Relaxed structures from a DFT study of a vacancy of Al next to interstitial H in Al2O3 (C2/m)

They can include metastable forms and reference structures, such as a clean host or a free molecule. Learned potentials proposed many of the starting structures, and made any amorphous part.

A periodic cell (Al75HO114, charge -2), relaxed in DD-r2SCAN (33.2% exact exchange):
190
Lattice="1.3586 11.5454 -5.41 -10.3475 5.7727 -5.41 3.1359 7.2159 10.82" pbc="T T T"
Al -8.37 17.304 -9.25
O -7.949 11.517 -7.536
O -7.942 14.418 -7.534
O -7.964 17.314 -7.534
Al -5.118 12.985 -7.012
Al -5.141 15.897 -6.998
O -4.195 11.543 -6.718
O -4.227 14.449 -6.715
Al -8.254 10.068 -6.421
Al -8.249 12.97 -6.419
Al -2.394 14.427 -6.391
Al -8.254 15.872 -6.414
O -6.419 10.107 -5.773
O -6.429 12.988 -5.802
O -6.438 15.891 -5.776
O -6.435 18.778 -5.763
O -0.681 11.54 -5.64
O -8.405 11.539 -5.069
O -2.594 13.05 -5.056
O -8.404 14.438 -5.062
O -8.385 8.67 -5.028
O -2.593 10.039 -5.043
O -2.558 15.899 -5.047
Al -0.748 10.144 -4.457
Al -6.58 11.526 -4.466
Al -0.753 12.927 -4.453
Al -6.589 14.471 -4.456
Al -6.59 5.78 -4.382
Al -6.582 8.672 -4.393
Al -6.598 17.34 -4.4
Al -6.589 20.245 -4.409
O -4.77 8.664 -4.081
O 1.086 10.066 -4.106
O -4.775 11.558 -4.09
O 1.084 12.995 -4.107
O -4.786 14.466 -4.093
O -4.768 17.364 -4.099
Al -3.834 7.225 -3.804
Al -3.84 10.112 -3.811
Al -3.852 13.014 -3.835
Al -3.842 15.911 -3.819
O -6.939 12.998 -3.396
O -6.884 4.323 -3.274
O -6.887 7.238 -3.266
O -1.041 8.645 -3.304
O -6.884 10.139 -3.282
O -1.033 14.425 -3.309
O -6.888 15.873 -3.286
O -6.89 18.787 -3.29
O -1.07 11.53 -3.231
H -6.596 12.995 -2.504
O -3.365 13.005 -2.184
O -3.459 4.344 -2.11
O -3.459 7.237 -2.104
O -3.448 10.111 -2.117
O -3.447 15.891 -2.129
O -3.471 18.77 -2.113
Al -0.647 5.718 -1.604
Al -6.502 7.27 -1.576
Al -0.661 8.639 -1.612
Al -6.504 10.229 -1.575
Al -0.643 11.536 -1.57
Al -0.655 14.42 -1.615
Al -6.5 15.787 -1.578
Al -0.646 17.319 -1.606
Al -6.497 18.779 -1.592
Al -6.517 21.76 -1.598
O 0.264 4.257 -1.326
O -5.587 5.806 -1.3
O 0.268 7.186 -1.322
O -5.598 8.729 -1.301
O 0.275 10.079 -1.297
O 0.282 12.987 -1.298
O 0.274 15.868 -1.327
O -5.603 17.297 -1.317
O -5.595 20.255 -1.32
O -5.544 11.622 -1.202
O -5.547 14.386 -1.201
Al -3.757 5.786 -0.982
Al -3.774 8.691 -0.97
Al -3.71 11.578 -1.036
Al 2.101 12.99 -0.988
Al -3.714 14.424 -1.035
Al -3.778 17.314 -0.981
Al -3.765 20.224 -1.004
O -1.943 2.889 -0.372
O -1.937 5.776 -0.37
O -1.941 8.659 -0.367
O -7.811 10.122 -0.359
O -1.933 11.538 -0.352
O -1.931 14.445 -0.376
O -1.941 17.322 -0.378
O -7.76 12.991 -0.287
Al -5.849 12.997 -0.013
O -3.948 12.996 0.218
O -3.922 7.235 0.368
O -3.907 10.114 0.379
O 1.938 11.552 0.376
O 1.931 14.433 0.366
O -3.907 15.869 0.369
O -3.924 18.747 0.359
O -3.896 21.631 0.376
Al -2.091 4.309 0.976
Al -2.093 7.214 0.98
Al -2.111 10.104 0.991
Al -8.054 11.564 0.994
Al -2.203 12.988 0.993
Al -2.109 15.87 0.981
Al -2.103 18.758 0.975
O -0.262 4.333 1.304
O -0.259 7.216 1.299
O -6.116 8.759 1.33
O -0.278 10.102 1.312
O -6.197 11.689 1.336
O -0.312 12.99 1.31
O -6.196 14.291 1.336
O -0.286 15.87 1.301
O -6.111 17.212 1.326
O -0.28 18.76 1.301
O -6.116 20.155 1.311
Al 0.653 2.879 1.594
Al 0.671 5.772 1.589
Al -5.211 7.288 1.601
Al 0.662 8.664 1.587
Al -5.188 10.257 1.617
Al 0.63 11.559 1.594
Al 0.634 14.423 1.596
Al -5.182 15.717 1.615
Al 0.637 17.313 1.598
Al -5.209 18.685 1.59
Al -5.203 21.615 1.589
O -2.399 5.77 2.106
O -2.393 8.647 2.114
O -2.423 11.542 2.118
O -2.425 14.433 2.111
O 3.401 15.895 2.118
O -2.393 17.324 2.112
O -2.396 20.199 2.117
Al -6.63 12.984 2.886
O 1.051 2.885 3.291
O 1.062 5.765 3.281
O 1.058 8.668 3.278
O -4.733 10.106 3.295
O 1.04 11.55 3.286
O 1.031 14.421 3.293
O -4.727 15.859 3.295
O 1.024 17.296 3.284
O 1.029 20.223 3.282
O -4.871 12.984 3.391
Al -2.006 8.647 3.81
Al -2.032 11.541 3.808
Al -2.034 14.425 3.805
Al -1.992 17.32 3.808
O -6.821 11.555 4.006
O -6.818 14.412 4.007
O -1.061 7.211 4.08
O -1.091 10.102 4.087
O -1.1 12.982 4.099
O -1.097 15.857 4.094
Al 0.735 4.327 4.414
Al 0.816 7.216 4.393
Al 0.735 10.106 4.408
Al 0.734 12.986 4.426
Al 0.735 15.875 4.429
Al 0.837 18.76 4.405
Al -5.068 11.537 4.467
Al -5.065 14.43 4.469
O -3.293 8.645 5.047
O 2.537 10.09 5.046
O 2.561 12.977 5.048
O 2.551 15.864 5.043
O -3.276 11.537 5.08
O -3.275 14.431 5.084
O 0.545 8.659 5.748
O 0.543 5.773 5.753
O 0.576 11.542 5.766
O 0.579 14.41 5.777
O -5.236 12.987 5.862
Al 2.296 8.644 6.4
Al -3.447 10.099 6.41
Al 2.409 11.511 6.397
Al 2.405 14.428 6.387
O -1.627 10.105 6.721
O -1.625 12.993 6.741
Al -0.711 8.654 7.007
Al -0.695 11.547 7.013
O 2.097 7.218 7.528
O 2.04 10.085 7.522
O 2.101 12.963 7.518
Al 2.471 9.973 9.217

A periodic cell (Al75HO114, net moment 2 μB), relaxed in r2SCAN:
190
Lattice="1.3651 11.64 -5.4524 -10.4439 5.82 -5.4524 3.1743 7.275 10.9047" pbc="T T T"
Al -8.412 14.555 -9.298
Al -8.415 17.463 -9.295
O -8.029 11.643 -7.591
O -8.021 14.559 -7.587
O -8.026 17.476 -7.585
Al -5.201 13.093 -7.058
Al -5.202 16.001 -7.066
O -4.254 11.631 -6.773
O -4.267 14.546 -6.766
Al -8.329 10.186 -6.455
Al -8.328 13.101 -6.456
Al -2.428 14.551 -6.464
Al -8.33 16.016 -6.45
Al -2.439 11.678 -6.4
O -6.497 10.181 -5.809
O -0.604 11.62 -5.827
O -6.496 13.092 -5.818
O -6.497 16.01 -5.821
O -6.492 18.913 -5.821
O -8.488 8.731 -5.084
O -8.487 11.639 -5.1
O -2.578 13.103 -5.064
O -8.485 14.555 -5.092
O -2.578 16.003 -5.094
O -2.588 10.186 -5.044
Al -6.649 5.804 -4.456
Al -6.656 8.723 -4.453
Al -6.66 11.639 -4.451
Al -6.654 14.556 -4.453
Al -6.648 17.464 -4.456
Al -6.641 20.366 -4.451
Al -0.754 10.194 -4.445
Al -0.748 13.113 -4.43
O -4.809 8.717 -4.139
O 1.089 10.19 -4.131
O -4.815 11.639 -4.13
O 1.089 13.099 -4.133
O -4.81 14.557 -4.125
O -4.801 17.464 -4.131
Al -3.881 7.253 -3.837
Al -3.888 10.179 -3.819
Al -3.887 13.096 -3.828
Al -3.865 16.009 -3.833
O -6.96 4.35 -3.322
O -6.963 7.267 -3.321
O -1.059 8.73 -3.326
O -6.954 10.178 -3.317
O -1.055 11.657 -3.314
O -6.961 13.097 -3.321
O -1.042 14.59 -3.3
O -6.963 16.012 -3.32
O -6.962 18.912 -3.314
O -6.983 21.82 -3.322
O -3.474 4.357 -2.138
O -3.47 7.275 -2.136
O -3.475 10.187 -2.119
O -3.473 13.095 -2.127
O -3.456 16.004 -2.127
O -3.454 18.92 -2.131
Al -0.662 5.824 -1.625
Al -6.565 7.271 -1.611
Al -0.658 8.746 -1.618
Al -6.547 10.188 -1.61
Al -0.659 11.675 -1.602
Al -6.56 13.096 -1.611
Al -0.697 14.623 -1.58
Al -6.556 16.017 -1.61
Al -6.546 18.908 -1.608
Al -6.56 21.824 -1.623
O 0.267 4.367 -1.316
O -5.627 5.816 -1.328
O 0.271 7.283 -1.328
O -5.623 8.726 -1.327
O 0.271 10.206 -1.328
O -5.618 11.644 -1.325
O 0.257 13.149 -1.321
O -5.629 14.553 -1.328
O -5.601 17.461 -1.322
O -5.625 20.373 -1.325
O 0.29 16.045 -1.121
Al -3.788 5.818 -1.008
Al -3.789 8.73 -0.993
Al -3.782 11.645 -0.979
Al 2.105 13.109 -0.987
Al -3.8 14.551 -0.994
Al -3.709 17.469 -1.001
Al -3.778 20.375 -0.999
O -1.958 2.903 -0.363
O -1.957 5.82 -0.385
O -1.952 8.739 -0.371
O -7.835 10.176 -0.366
O -1.953 11.653 -0.357
O -7.852 13.1 -0.375
O -1.993 14.549 -0.356
O -1.923 17.464 -0.219
Al 0.02 17.564 0.049
O -3.942 7.284 0.353
O -3.945 10.188 0.38
O 1.954 11.651 0.363
O -3.956 13.091 0.379
O 1.992 14.549 0.366
O -3.981 15.997 0.368
O -3.964 18.921 0.37
O -3.947 21.829 0.364
Al -2.112 4.355 0.963
Al -2.103 7.312 0.959
Al -2.114 10.191 1.019
Al -8.11 11.646 1.005
Al -2.105 13.107 1.001
Al -2.212 16.018 1.011
Al -2.175 18.904 1.048
O -0.3 16.036 1.136
O -0.289 4.368 1.336
O -0.274 7.286 1.313
O -6.172 8.725 1.326
O -0.27 10.205 1.314
O -6.215 11.64 1.323
O -0.254 13.15 1.326
O -6.198 14.546 1.325
O -6.198 17.464 1.324
O -0.338 18.855 1.279
O -6.186 20.378 1.317
Al 0.661 2.915 1.607
Al 0.654 5.826 1.581
Al -5.223 7.277 1.616
Al 0.662 8.747 1.6
Al -5.26 10.197 1.609
Al 0.657 11.672 1.609
Al -5.267 13.086 1.61
Al 0.704 14.623 1.599
Al -5.272 16.005 1.613
Al -5.257 18.916 1.606
O -2.462 5.835 2.041
O -2.405 8.714 2.14
O -2.41 11.649 2.138
O -2.42 14.562 2.141
O -2.509 17.436 2.195
O -2.459 20.368 2.153
H -2.13 5.9 2.945
O 1.053 2.922 3.315
O 1.13 5.796 3.253
O 1.078 8.728 3.3
O -4.844 10.193 3.313
O 1.05 11.632 3.317
O -4.845 13.095 3.317
O 1.037 14.569 3.316
O -4.861 16.001 3.32
O 1.049 20.355 3.331
O 1.104 17.461 3.4
Al -2.019 11.599 3.847
Al -2.021 14.536 3.845
Al -2.021 8.62 3.862
Al -2.027 17.456 3.862
O -1.102 10.128 4.125
O -6.997 11.642 4.13
O -1.094 13.077 4.133
O -7.002 14.547 4.134
O -1.069 16.006 4.104
O -1.051 7.193 4.191
Al 0.838 4.38 4.442
Al 0.801 7.262 4.399
Al 0.747 13.08 4.441
Al 0.735 10.164 4.458
Al -5.15 11.637 4.455
Al -5.156 14.546 4.454
Al 0.737 15.97 4.505
O -3.337 8.731 5.089
O 2.582 10.191 5.08
O -3.316 11.634 5.089
O 2.579 13.102 5.073
O -3.317 14.553 5.084
O 2.571 16.027 5.066
O 0.563 5.825 5.672
O 0.602 8.725 5.817
O 0.586 11.633 5.811
O -5.308 13.096 5.819
O 0.59 14.546 5.82
Al 2.407 8.727 6.444
Al -3.464 10.16 6.443
Al 2.411 11.632 6.439
Al 2.424 14.543 6.451
O -1.627 10.119 6.791
O -1.634 13.067 6.778
Al -0.7 8.608 7.063
Al -0.708 11.589 7.059
O 2.088 7.278 7.587
O 2.106 10.186 7.586
O 2.105 13.094 7.576
Al 2.509 7.274 9.286
Al 2.51 10.184 9.288

A periodic cell (Al75HO114, charge -1, net moment 1 μB), relaxed in r2SCAN:
190
Lattice="1.3651 11.64 -5.4524 -10.4439 5.82 -5.4524 3.1743 7.275 10.9047" pbc="T T T"
Al -8.414 14.556 -9.297
Al -8.418 17.465 -9.29
O -8.038 11.651 -7.587
O -8.026 14.565 -7.585
O -8.027 17.479 -7.582
Al -5.201 13.09 -7.064
Al -5.201 16.001 -7.067
O -4.257 11.629 -6.773
O -4.266 14.545 -6.77
Al -8.326 10.188 -6.456
Al -8.329 13.105 -6.453
Al -2.426 14.547 -6.469
Al -8.335 16.025 -6.446
O -6.498 10.182 -5.808
O -0.606 11.62 -5.826
O -6.495 13.097 -5.823
O -6.496 16.01 -5.822
O -6.495 18.91 -5.817
O -8.486 8.727 -5.084
O -8.483 11.644 -5.102
O -2.58 13.102 -5.071
O -8.485 14.559 -5.09
O -2.576 16.005 -5.098
O -2.59 10.185 -5.043
Al -6.649 5.802 -4.458
Al -6.656 8.722 -4.454
Al -6.659 11.639 -4.452
Al -6.648 14.559 -4.455
Al -6.649 17.468 -4.455
Al -6.665 20.371 -4.456
Al -0.759 10.194 -4.445
Al -0.751 13.117 -4.424
O -4.811 8.713 -4.129
O 1.086 10.191 -4.128
O -4.813 11.638 -4.132
O 1.089 13.1 -4.137
O -4.804 14.559 -4.131
O -4.799 17.462 -4.134
Al -3.882 7.25 -3.836
Al -3.891 10.177 -3.819
Al -3.885 13.097 -3.829
Al -3.858 16.01 -3.834
O -6.959 4.348 -3.323
O -6.96 7.262 -3.321
O -1.06 8.731 -3.322
O -6.948 10.176 -3.321
O -1.058 11.657 -3.313
O -6.945 13.103 -3.327
O -1.043 14.584 -3.307
O -6.954 16.011 -3.319
O -6.956 18.909 -3.312
O -6.981 21.82 -3.321
O -3.476 4.356 -2.141
O -3.474 7.275 -2.134
O -3.479 10.185 -2.118
O -3.478 13.091 -2.129
O -3.452 16.004 -2.131
O -3.457 18.919 -2.132
Al -0.657 5.828 -1.625
Al -6.571 7.272 -1.609
Al -0.66 8.755 -1.614
Al -6.566 10.187 -1.609
Al -0.661 11.696 -1.601
Al -6.56 13.097 -1.612
Al -0.653 14.687 -1.579
Al -6.544 16.014 -1.608
Al -6.541 18.905 -1.608
Al -6.569 21.822 -1.622
O 0.27 4.369 -1.321
O -5.628 5.817 -1.329
O 0.269 7.291 -1.327
O -5.629 8.726 -1.326
O 0.266 10.218 -1.328
O -5.624 11.639 -1.326
O 0.261 13.164 -1.329
O -5.619 14.55 -1.328
O -5.593 17.46 -1.32
O -5.627 20.374 -1.323
O 0.323 16.095 -1.246
Al -3.786 5.816 -1.007
Al -3.794 8.731 -0.989
Al -3.786 11.647 -0.979
Al 2.097 13.125 -0.982
Al -3.778 14.555 -0.989
Al -3.691 17.461 -0.992
Al -3.777 20.369 -0.999
O -1.958 2.902 -0.371
O -1.956 5.822 -0.392
O -1.955 8.74 -0.368
O -7.849 10.17 -0.368
O -1.955 11.65 -0.358
O -7.848 13.11 -0.373
O -1.976 14.545 -0.363
O -1.935 17.46 -0.214
Al 0.018 17.461 0.05
O -3.942 7.282 0.358
O -3.949 10.184 0.382
O 1.953 11.649 0.366
O -3.956 13.085 0.375
O 1.972 14.548 0.372
O -3.965 15.99 0.37
O -3.963 18.931 0.365
O -3.95 21.832 0.365
Al -2.104 4.351 0.966
Al -2.101 7.308 0.969
Al -2.113 10.194 1.021
Al -8.122 11.64 0.996
Al -2.102 13.118 0.997
Al -2.164 18.89 1.048
Al -2.164 16.026 1.052
O -0.274 4.37 1.312
O -0.27 7.29 1.31
O -6.181 8.724 1.323
O -0.268 10.213 1.316
O -6.217 11.641 1.319
O -0.262 13.16 1.334
O -6.19 14.55 1.327
O -0.337 16.077 1.264
O -6.186 17.462 1.326
O -0.337 18.843 1.263
O -6.184 20.377 1.32
Al 0.663 2.915 1.609
Al 0.661 5.83 1.588
Al -5.23 7.279 1.618
Al 0.662 8.753 1.605
Al -5.27 10.195 1.608
Al 0.654 11.69 1.61
Al -5.265 13.086 1.608
Al 0.653 14.684 1.598
Al -5.25 16.004 1.612
Al -5.246 18.916 1.607
O -2.443 5.828 2.043
O -2.4 8.715 2.144
O -2.414 11.648 2.137
O -2.458 20.369 2.148
O -2.455 14.547 2.153
O -2.563 17.459 2.21
H -2.04 5.828 2.925
O 1.184 5.822 3.239
O 1.083 2.912 3.305
O 1.081 8.732 3.302
O -4.853 10.191 3.312
O 1.051 11.63 3.318
O -4.856 13.09 3.32
O 1.039 14.558 3.32
O -4.867 15.999 3.326
O 1.045 20.351 3.322
O 1.133 17.456 3.417
Al -2.019 11.594 3.844
Al -2.025 14.53 3.845
Al -2.012 8.603 3.869
Al -2.028 17.452 3.855
O -1.101 10.125 4.125
O -7.004 11.639 4.134
O -1.096 13.07 4.139
O -7.005 14.544 4.135
O -1.086 15.999 4.133
O -1.043 7.189 4.205
Al 0.793 4.393 4.403
Al 0.793 7.252 4.4
Al 0.75 13.081 4.435
Al 0.738 10.161 4.459
Al -5.157 11.633 4.455
Al -5.159 14.543 4.455
Al 0.728 15.961 4.49
Al 0.731 18.948 4.496
O -3.339 8.737 5.083
O 2.59 10.194 5.079
O -3.318 11.632 5.087
O 2.585 13.098 5.076
O -3.321 14.545 5.088
O 2.57 16.019 5.075
O 0.575 5.821 5.669
O 0.608 8.732 5.82
O 0.591 11.631 5.812
O -5.312 13.092 5.823
O 0.591 14.542 5.825
Al 2.413 8.725 6.441
Al -3.462 10.155 6.438
Al 2.421 11.632 6.437
Al 2.425 14.544 6.45
O -1.626 10.114 6.787
O -1.633 13.062 6.779
Al -0.706 8.591 7.05
Al -0.705 11.583 7.054
O 2.093 7.278 7.584
O 2.113 10.188 7.584
O 2.111 13.094 7.576
Al 2.503 7.271 9.283
Al 2.516 10.184 9.286

A periodic cell (Al75HO114, charge -2), relaxed in r2SCAN:
190
Lattice="1.3651 11.64 -5.4524 -10.4439 5.82 -5.4524 3.1743 7.275 10.9047" pbc="T T T"
Al -8.453 17.446 -9.32
O -8.026 11.613 -7.596
O -8.02 14.537 -7.594
O -8.042 17.456 -7.592
Al -5.169 13.091 -7.067
Al -5.192 16.026 -7.052
O -4.238 11.638 -6.771
O -4.27 14.567 -6.768
Al -8.333 10.151 -6.473
Al -8.328 13.077 -6.471
Al -8.334 16.002 -6.465
Al -2.421 14.545 -6.443
O -6.482 10.19 -5.819
O -6.492 13.094 -5.849
O -6.501 16.021 -5.821
O -6.498 18.931 -5.808
O -0.693 11.634 -5.685
O -8.463 8.742 -5.067
O -2.621 10.12 -5.082
O -8.483 11.634 -5.108
O -2.62 13.158 -5.097
O -8.482 14.556 -5.101
O -2.585 16.029 -5.086
Al -0.759 10.229 -4.492
Al -6.641 11.621 -4.499
Al -0.763 13.032 -4.487
Al -6.651 14.589 -4.489
Al -6.653 5.828 -4.414
Al -6.645 8.743 -4.425
Al -6.66 17.482 -4.432
Al -6.652 20.41 -4.441
O -4.817 8.735 -4.114
O 1.092 10.15 -4.139
O -4.821 11.653 -4.123
O 1.09 13.101 -4.141
O -4.832 14.584 -4.125
O -4.814 17.505 -4.131
Al -3.89 13.121 -3.867
Al -3.873 7.284 -3.834
Al -3.879 10.194 -3.842
Al -3.881 16.041 -3.85
O -7.003 13.104 -3.422
O -6.948 4.358 -3.299
O -6.951 7.297 -3.29
O -1.053 8.717 -3.329
O -6.946 10.222 -3.306
O -1.082 11.625 -3.255
O -1.043 14.542 -3.334
O -6.951 16.002 -3.31
O -6.954 18.94 -3.314
H -6.644 13.101 -2.525
O -3.396 13.111 -2.205
O -3.492 4.379 -2.127
O -3.492 7.295 -2.121
O -3.481 10.193 -2.136
O -3.479 16.022 -2.147
O -3.503 18.924 -2.131
Al -0.652 5.767 -1.616
Al -6.56 7.328 -1.588
Al -0.667 8.71 -1.624
Al -6.561 10.311 -1.587
Al -0.649 11.631 -1.581
Al -0.661 14.538 -1.628
Al -6.557 15.917 -1.59
Al -0.651 17.461 -1.618
Al -6.554 18.932 -1.604
Al -6.573 21.936 -1.61
O 0.266 4.295 -1.336
O -5.637 5.852 -1.31
O 0.27 7.246 -1.332
O -5.648 8.799 -1.31
O 0.276 10.162 -1.306
O 0.283 13.094 -1.308
O 0.276 15.998 -1.337
O -5.653 17.438 -1.327
O -5.645 20.419 -1.33
O -5.594 11.717 -1.214
O -5.597 14.503 -1.213
Al -3.791 5.833 -0.991
Al -3.808 8.762 -0.979
Al -3.744 11.673 -1.049
Al 2.119 13.096 -0.997
Al -3.747 14.541 -1.047
Al -3.812 17.455 -0.991
Al -3.799 20.389 -1.015
O -1.96 2.913 -0.376
O -1.955 5.823 -0.374
O -1.959 8.73 -0.37
O -7.881 10.204 -0.363
O -1.951 11.632 -0.355
O -1.949 14.563 -0.38
O -1.959 17.464 -0.381
O -7.829 13.097 -0.289
Al -5.902 13.103 -0.015
O -3.983 13.102 0.217
O -3.955 7.293 0.372
O -3.941 10.196 0.382
O 1.956 11.646 0.38
O 1.949 14.551 0.369
O -3.94 15.999 0.372
O -3.957 18.901 0.362
O -3.93 21.808 0.38
Al -2.108 4.344 0.986
Al -2.11 7.273 0.989
Al -2.129 10.187 1.001
Al -8.124 11.659 1.005
Al -2.223 13.094 1.001
Al -2.127 16 0.99
Al -2.12 18.912 0.985
O -0.262 4.369 1.314
O -0.26 7.275 1.309
O -6.169 8.828 1.34
O -0.28 10.185 1.322
O -6.25 11.783 1.345
O -0.314 13.096 1.32
O -6.249 14.41 1.345
O -0.288 15.999 1.311
O -6.164 17.355 1.335
O -0.281 18.914 1.311
O -6.169 20.322 1.32
Al 0.658 2.902 1.607
Al 0.677 5.819 1.601
Al -5.257 7.346 1.613
Al 0.668 8.736 1.6
Al -5.235 10.338 1.628
Al 0.635 11.654 1.607
Al 0.639 14.541 1.608
Al -5.228 15.849 1.626
Al 0.642 17.455 1.611
Al -5.254 18.84 1.602
Al -5.249 21.794 1.601
O -2.416 5.817 2.124
O -2.412 8.718 2.131
O -2.444 11.637 2.135
O -2.446 14.55 2.128
O 3.434 16.025 2.136
O -2.411 17.465 2.129
O -2.414 20.364 2.134
Al -6.69 13.091 2.914
O 1.063 2.908 3.316
O 1.075 5.813 3.306
O 1.071 8.739 3.304
O -4.773 10.189 3.319
O 1.052 11.645 3.311
O 1.043 14.539 3.318
O -4.767 15.989 3.319
O 1.037 17.438 3.309
O 1.043 20.388 3.306
O -4.915 13.09 3.418
Al -2.018 8.718 3.84
Al -2.044 11.636 3.839
Al -2.047 14.543 3.835
Al -2.004 17.463 3.838
O -6.88 11.649 4.042
O -6.877 14.531 4.042
O -1.065 7.27 4.113
O -1.096 10.185 4.119
O -1.105 13.089 4.132
O -1.102 15.988 4.126
Al 0.746 4.362 4.446
Al 0.829 7.275 4.426
Al 0.746 10.189 4.44
Al 0.85 18.914 4.438
Al -5.109 11.631 4.501
Al 0.745 13.093 4.459
Al -5.106 14.549 4.503
Al 0.746 16.006 4.462
O -3.317 8.716 5.085
O 2.563 10.174 5.084
O -3.301 11.631 5.119
O 2.588 13.084 5.087
O -3.3 14.549 5.123
O 2.579 15.995 5.081
O 0.554 5.82 5.8
O 0.557 8.73 5.794
O 0.587 11.637 5.811
O 0.591 14.528 5.822
O -5.275 13.093 5.911
Al 2.437 11.606 6.449
Al 2.433 14.547 6.439
Al 2.322 8.714 6.453
Al -3.471 10.182 6.461
O -1.635 10.188 6.773
O -1.633 13.1 6.793
Al -0.713 8.725 7.061
Al -0.696 11.641 7.067
O 2.123 7.278 7.592
O 2.066 10.168 7.583
O 2.127 13.07 7.578
Al 2.505 10.058 9.289
